Relaxed structures from a DFT study of atomic H adsorbed on Si-terminated tetragonal MoSi2(112) precovered with 16.9 Si per nm²

They can include metastable forms and reference structures, such as a clean host or a free molecule. Learned potentials proposed many of the starting structures, and made any amorphous part.

A slab (HMo24Si81), relaxed in rev-vdW-DF2 with the first 48 atoms held:
106
Lattice="12.8556 0 0 -3.222 9.6417 0 0 0 27.5" pbc="T T F"
Si 3.178 3.18 6
Si 9.606 3.18 6
Si -0.039 6.394 6
Si 6.389 6.394 6
Si 3.172 9.608 6
Si 9.6 9.608 6
Si 5.609 2.397 6.673
Si 12.036 2.397 6.673
Si 2.392 5.611 6.673
Si 8.82 5.611 6.673
Si -0.825 8.825 6.673
Si 5.603 8.825 6.673
Mo 1.581 1.583 7.321
Mo 8.009 1.583 7.321
Mo 4.793 4.797 7.321
Mo 11.22 4.797 7.321
Mo 1.576 8.011 7.321
Mo 8.004 8.011 7.321
Si 3.982 0.769 7.968
Si 10.41 0.769 7.968
Si 0.765 3.983 7.968
Si 7.193 3.983 7.968
Si 3.977 7.197 7.968
Si 10.404 7.197 7.968
Si 3.196 3.199 8.641
Si 9.624 3.199 8.641
Si -0.02 6.413 8.641
Si 6.407 6.413 8.641
Si 3.191 9.627 8.641
Si 9.619 9.627 8.641
Mo 5.597 2.385 9.289
Mo 12.024 2.385 9.289
Mo 2.38 5.599 9.289
Mo 8.808 5.599 9.289
Mo -0.836 8.813 9.289
Mo 5.591 8.813 9.289
Si 1.57 1.571 9.937
Si 7.997 1.571 9.937
Si 4.781 4.785 9.937
Si 11.209 4.785 9.937
Si 1.564 7.999 9.937
Si 7.992 7.999 9.937
Si 4 0.787 10.609
Si 10.428 0.787 10.609
Si 0.784 4.001 10.609
Si 7.212 4.001 10.609
Si 3.995 7.215 10.609
Si 10.423 7.215 10.609
Mo 3.181 3.184 11.291
Mo 9.6 3.179 11.284
Mo -0.012 6.389 11.3
Mo 6.416 6.425 11.296
Mo 3.162 9.629 11.27
Mo 9.621 9.634 11.278
Si 5.572 2.412 11.893
Si 12.024 2.411 11.899
Si 2.377 5.605 11.921
Si -0.817 8.788 11.927
Si 5.596 8.825 11.925
Si 8.831 5.583 11.998
Si 1.632 7.978 12.491
Si 8.021 8.091 12.476
Si 1.599 1.594 12.568
Si 7.992 1.603 12.599
Si 4.779 4.826 12.608
Si 11.156 4.782 12.725
Mo 10.403 0.853 13.225
Mo 7.103 3.985 13.223
Mo -2.365 7.242 13.195
Mo 4.007 7.251 13.161
Mo 4.049 0.731 13.304
Mo 0.811 3.96 13.283
Si 6.699 6.415 13.796
Si 3.19 9.567 13.768
Si 9.53 9.585 13.832
Si 3.205 3.162 13.851
Si 9.441 3.197 13.868
Si 0.029 6.378 13.883
Si 11.63 2.932 14.539
Si 5.952 2.163 14.638
Si 2.905 5.395 14.554
Si -1.136 9.305 14.573
Si 5.378 9.445 14.674
Si 8.712 7.356 14.984
Si 1.237 8.277 14.975
Si 1.207 2.545 15.449
Si 5.987 4.661 15.496
Si 11.08 0.072 15.581
Si 5.2 6.959 15.59
Si -1.714 6.522 15.652
Si 3.441 1.624 15.761
Si 8.175 3.83 15.868
Si 0.483 4.901 15.979
Si 3.054 7.634 16.411
Si -0.688 8.453 16.727
Si -0.351 1.364 16.92
Si 6.861 2.108 16.878
Si 11.591 3.546 16.913
Si 4.705 3.275 17.003
Si 9.777 5.121 17.014
Si 2.602 5.32 16.959
Si 6.516 8.35 17.006
Si 4.435 9.541 16.95
Si 8.723 7.274 17.42
Si -2.61 9.085 17.97
H -2.414 9.181 19.458

A slab (HMo24Si81), relaxed in rev-vdW-DF2 with the first 48 atoms held:
106
Lattice="12.8556 0 0 -3.222 9.6417 0 0 0 27.5" pbc="T T F"
Si 3.178 3.18 6
Si 9.606 3.18 6
Si -0.039 6.394 6
Si 6.389 6.394 6
Si 3.172 9.608 6
Si 9.6 9.608 6
Si 5.609 2.397 6.673
Si 12.036 2.397 6.673
Si 2.392 5.611 6.673
Si 8.82 5.611 6.673
Si -0.825 8.825 6.673
Si 5.603 8.825 6.673
Mo 1.581 1.583 7.321
Mo 8.009 1.583 7.321
Mo 4.793 4.797 7.321
Mo 11.22 4.797 7.321
Mo 1.576 8.011 7.321
Mo 8.004 8.011 7.321
Si 3.982 0.769 7.968
Si 10.41 0.769 7.968
Si 0.765 3.983 7.968
Si 7.193 3.983 7.968
Si 3.977 7.197 7.968
Si 10.404 7.197 7.968
Si 3.196 3.199 8.641
Si 9.624 3.199 8.641
Si -0.02 6.413 8.641
Si 6.407 6.413 8.641
Si 3.191 9.627 8.641
Si 9.619 9.627 8.641
Mo 5.597 2.385 9.289
Mo 12.024 2.385 9.289
Mo 2.38 5.599 9.289
Mo 8.808 5.599 9.289
Mo -0.836 8.813 9.289
Mo 5.591 8.813 9.289
Si 1.57 1.571 9.937
Si 7.997 1.571 9.937
Si 4.781 4.785 9.937
Si 11.209 4.785 9.937
Si 1.564 7.999 9.937
Si 7.992 7.999 9.937
Si 4 0.787 10.609
Si 10.428 0.787 10.609
Si 0.784 4.001 10.609
Si 7.212 4.001 10.609
Si 3.995 7.215 10.609
Si 10.423 7.215 10.609
Mo 3.194 3.195 11.325
Mo 9.601 3.177 11.291
Mo -0.005 6.382 11.318
Mo 6.41 6.421 11.315
Mo 3.162 9.618 11.284
Mo 9.62 9.637 11.276
Si 5.579 2.403 11.882
Si 12.006 2.41 11.895
Si 2.383 5.603 11.887
Si -0.808 8.785 11.897
Si 5.587 8.814 11.923
Si 8.841 5.579 11.983
Si 1.601 1.586 12.488
Si 1.633 7.972 12.537
Si 8.009 8.08 12.471
Si 7.991 1.59 12.599
Si 4.807 4.835 12.595
Si 11.156 4.787 12.729
Mo 10.384 0.839 13.231
Mo 7.129 3.965 13.211
Mo 4.011 7.23 13.223
Mo -2.351 7.263 13.206
Mo 4.049 0.727 13.312
Mo 0.821 3.938 13.322
Si 6.785 6.382 13.814
Si 3.184 9.522 13.787
Si 9.454 9.561 13.811
Si 3.175 3.101 13.902
Si 9.452 3.18 13.861
Si 0.038 6.427 13.872
Si 2.725 5.411 14.496
Si -1.175 9.262 14.481
Si 6.012 2.089 14.571
Si 11.623 2.932 14.582
Si 5.44 9.354 14.695
Si 8.729 7.347 15.021
Si 1.12 1.991 15.152
Si 1.069 8.384 15.151
Si 6.057 4.625 15.467
Si 11.073 0.03 15.618
Si 5.381 6.909 15.634
Si -1.686 6.46 15.66
Si 0.37 4.869 15.834
Si 3.424 1.503 15.891
Si 8.223 3.865 15.912
Si 3.15 7.572 15.997
Si 3.915 3.864 16.192
Si -0.897 8.496 16.688
Si 7.005 2.011 16.759
Si 11.646 3.451 16.935
Si 4.482 9.437 16.909
Si -0.313 1.254 16.984
Si 2.366 5.515 17.013
Si 9.845 5.107 17.095
Si 6.59 8.304 17.103
Si 8.876 7.337 17.459
H 6.217 2.464 17.957
Si -2.54 9.123 18.35

A slab (HMo24Si81), relaxed in rev-vdW-DF2 with the first 48 atoms held:
106
Lattice="12.8556 0 0 -3.222 9.6417 0 0 0 27.5" pbc="T T F"
Si 3.178 3.18 6
Si 9.606 3.18 6
Si -0.039 6.394 6
Si 6.389 6.394 6
Si 3.172 9.608 6
Si 9.6 9.608 6
Si 5.609 2.397 6.673
Si 12.036 2.397 6.673
Si 2.392 5.611 6.673
Si 8.82 5.611 6.673
Si -0.825 8.825 6.673
Si 5.603 8.825 6.673
Mo 1.581 1.583 7.321
Mo 8.009 1.583 7.321
Mo 4.793 4.797 7.321
Mo 11.22 4.797 7.321
Mo 1.576 8.011 7.321
Mo 8.004 8.011 7.321
Si 3.982 0.769 7.968
Si 10.41 0.769 7.968
Si 0.765 3.983 7.968
Si 7.193 3.983 7.968
Si 3.977 7.197 7.968
Si 10.404 7.197 7.968
Si 3.196 3.199 8.641
Si 9.624 3.199 8.641
Si -0.02 6.413 8.641
Si 6.407 6.413 8.641
Si 3.191 9.627 8.641
Si 9.619 9.627 8.641
Mo 5.597 2.385 9.289
Mo 12.024 2.385 9.289
Mo 2.38 5.599 9.289
Mo 8.808 5.599 9.289
Mo -0.836 8.813 9.289
Mo 5.591 8.813 9.289
Si 1.57 1.571 9.937
Si 7.997 1.571 9.937
Si 4.781 4.785 9.937
Si 11.209 4.785 9.937
Si 1.564 7.999 9.937
Si 7.992 7.999 9.937
Si 4 0.787 10.609
Si 10.428 0.787 10.609
Si 0.784 4.001 10.609
Si 7.212 4.001 10.609
Si 3.995 7.215 10.609
Si 10.423 7.215 10.609
Mo 3.176 3.191 11.29
Mo 9.602 3.188 11.283
Mo -0.019 6.383 11.288
Mo 6.418 6.422 11.306
Mo 3.168 9.63 11.261
Mo 9.632 9.634 11.316
Si 5.577 2.418 11.887
Si 12.016 2.405 11.908
Si 2.37 5.592 11.915
Si -0.823 8.794 11.92
Si 5.598 8.814 11.936
Si 8.826 5.589 12.004
Si 1.62 7.986 12.388
Si 1.631 1.591 12.526
Si 8.018 8.097 12.513
Si 8.011 1.607 12.576
Si 4.77 4.831 12.614
Si 11.139 4.775 12.74
Mo 10.395 0.838 13.223
Mo 7.093 3.987 13.232
Mo 3.952 7.252 13.168
Mo 4.067 0.706 13.257
Mo 0.797 3.944 13.311
Mo -2.335 7.26 13.254
Si 3.239 9.625 13.74
Si 3.195 3.154 13.85
Si 6.682 6.419 13.812
Si 9.414 3.164 13.889
Si 0.024 6.355 13.857
Si 9.619 9.604 13.902
Si 5.946 2.152 14.645
Si 11.604 2.947 14.57
Si 2.864 5.365 14.562
Si -0.83 9.022 14.655
Si 5.389 9.409 14.71
Si 1.562 8.086 14.782
Si 8.684 7.374 15.007
Si 1.099 1.976 15.146
Si 5.945 4.651 15.49
Si 11.053 0.032 15.588
Si 5.119 6.942 15.591
Si 3.439 1.611 15.684
Si -1.73 6.365 15.676
Si 8.122 3.782 15.895
Si 0.366 4.885 15.903
Si 3.034 7.591 16.615
Si 6.789 2.07 16.904
Si 11.592 3.449 16.926
Si 2.512 5.255 16.948
Si -1.046 8.312 16.899
Si -0.369 1.25 16.989
Si 4.621 3.272 16.986
Si 6.506 8.273 17.006
Si 4.44 9.513 16.997
Si 9.727 5.048 17.067
Si 8.721 7.269 17.433
H 0.298 8.139 17.575
Si -2.764 9.055 18.36
